Relaxed structures: AgInSnTe4

In AgInSnTe4, a fraction x of the Te atoms was replaced by Se. Every composition used one cell of 7 atoms with 4 of these sites, and the atoms and the lattice relaxed.

AgInSnTe4 (I-4), relaxed in SCAN+rVV10 (VASP):
{"group": "I-4", "cell": {"a": 6.221, "c": 12.252}, "sites": [["Ag", "2a", 0, 0, 0], ["In", "2d", 0, 0.5, 0.75], ["Sn", "2b", 0, 0, 0.5], ["Te", "8g", 0.2204, 0.7224, 0.137]]}

AgInSnTe3Se (P1), relaxed in PBEsol (our DFT code):
7
Lattice="-3.0386 3.0832 6.0201 3.026 -2.9674 5.9542 3.0692 2.9983 -5.9608" pbc="T T T"
Te 1.742 1.293 -1.622
Ag 6.034 0.054 0.031
Te 1.366 4.372 1.741
In 3.091 0.105 2.953
Te 1.317 1.818 4.306
Sn 0.058 0.025 6.017
Se 1.639 -1.307 7.571

AgInSnTe3Se (P1), relaxed in r2SCAN (our DFT code):
7
Lattice="-3.1059 3.1483 6.0886 3.1084 -3.0288 6.0291 3.1447 3.0678 -6.028" pbc="T T T"
Te 1.753 1.404 -1.612
Ag 6.204 0.06 0.035
Te 1.49 4.512 1.732
In 3.174 0.113 2.988
Te 1.401 1.777 4.413
Sn 0.055 0.019 6.09
Se 1.6 -1.363 7.624

AgInSnTe2Se2 (P1), relaxed in PBEsol (our DFT code):
7
Lattice="-3.026 3.066 5.99 2.9073 -2.9318 5.8592 3.0389 2.9451 -5.9208" pbc="T T T"
Se 1.67 1.369 -1.544
Sn 3.01 2.937 0.01
Te 1.285 4.297 1.712
In 3.036 0.055 2.935
Te 1.213 1.784 4.212
Ag 2.883 -2.869 5.839
Se 1.573 -1.294 7.487

AgInSnTe2Se2 (P1), relaxed in r2SCAN (our DFT code):
7
Lattice="-3.094 3.1467 6.0422 2.9816 -2.999 5.9096 3.1069 3.0122 -5.9672" pbc="T T T"
Se 1.682 1.486 -1.529
Sn 3.065 3.01 0.019
Te 1.392 4.442 1.709
In 3.113 0.063 2.961
Te 1.286 1.747 4.295
Ag 2.969 -2.946 5.887
Se 1.531 -1.351 7.505

AgInSnTe2Se2 (P1), relaxed in SCAN+rVV10 (VASP):
7
Lattice="-3.0419 3.0852 5.9973 2.9443 -2.9648 5.8851 3.0562 2.9794 -5.9356" pbc="T T T"
Se 1.66 1.433 -1.542
Sn 3.023 2.968 0.016
Te 1.331 4.357 1.723
In 3.073 0.072 2.941
Te 1.25 1.768 4.251
Se 1.563 -1.33 7.479
Ag -0.097 0.129 11.859

AgInSnTeSe3 (P1), relaxed in PBEsol (our DFT code):
7
Lattice="-2.9308 3.0694 5.8167 2.9657 -2.9214 5.758 2.89 2.8809 -5.7401" pbc="T T T"
Se 1.64 1.382 -1.548
Te 1.186 4.218 1.75
In 2.967 0.067 2.931
Se 1.318 1.665 4.207
Sn 0.055 0.064 5.774
Ag 2.905 3.035 5.788
Se 1.658 -1.254 7.292

AgInSnTeSe3 (P1), relaxed in r2SCAN (our DFT code):
7
Lattice="-3.0003 3.1467 5.8519 3.0353 -2.9973 5.7938 2.957 2.9543 -5.7761" pbc="T T T"
Se 1.645 1.492 -1.533
Te 1.293 4.363 1.721
In 3.038 0.07 2.951
Se 1.379 1.62 4.271
Sn 0.052 0.054 5.806
Ag 2.975 3.115 5.828
Se 1.617 -1.312 7.309

AgInSnSe4 (I-4), relaxed in HSE06 (our DFT code):
{"group": "I-4", "cell": {"a": 5.978, "c": 11.386}, "sites": [["Ag", "2a", 0, 0, 0], ["In", "2d", 0, 0.5, 0.75], ["Se", "8g", 0.2234, 0.2568, 0.3652], ["Sn", "2b", 0, 0, 0.5]]}

AgInSnSe4 (I-4), relaxed in SCAN+rVV10 (VASP):
{"group": "I-4", "cell": {"a": 5.856, "c": 11.327}, "sites": [["Ag", "2a", 0, 0, 0], ["In", "2d", 0, 0.5, 0.75], ["Se", "8g", 0.219, 0.2684, 0.3626], ["Sn", "2b", 0, 0, 0.5]]}
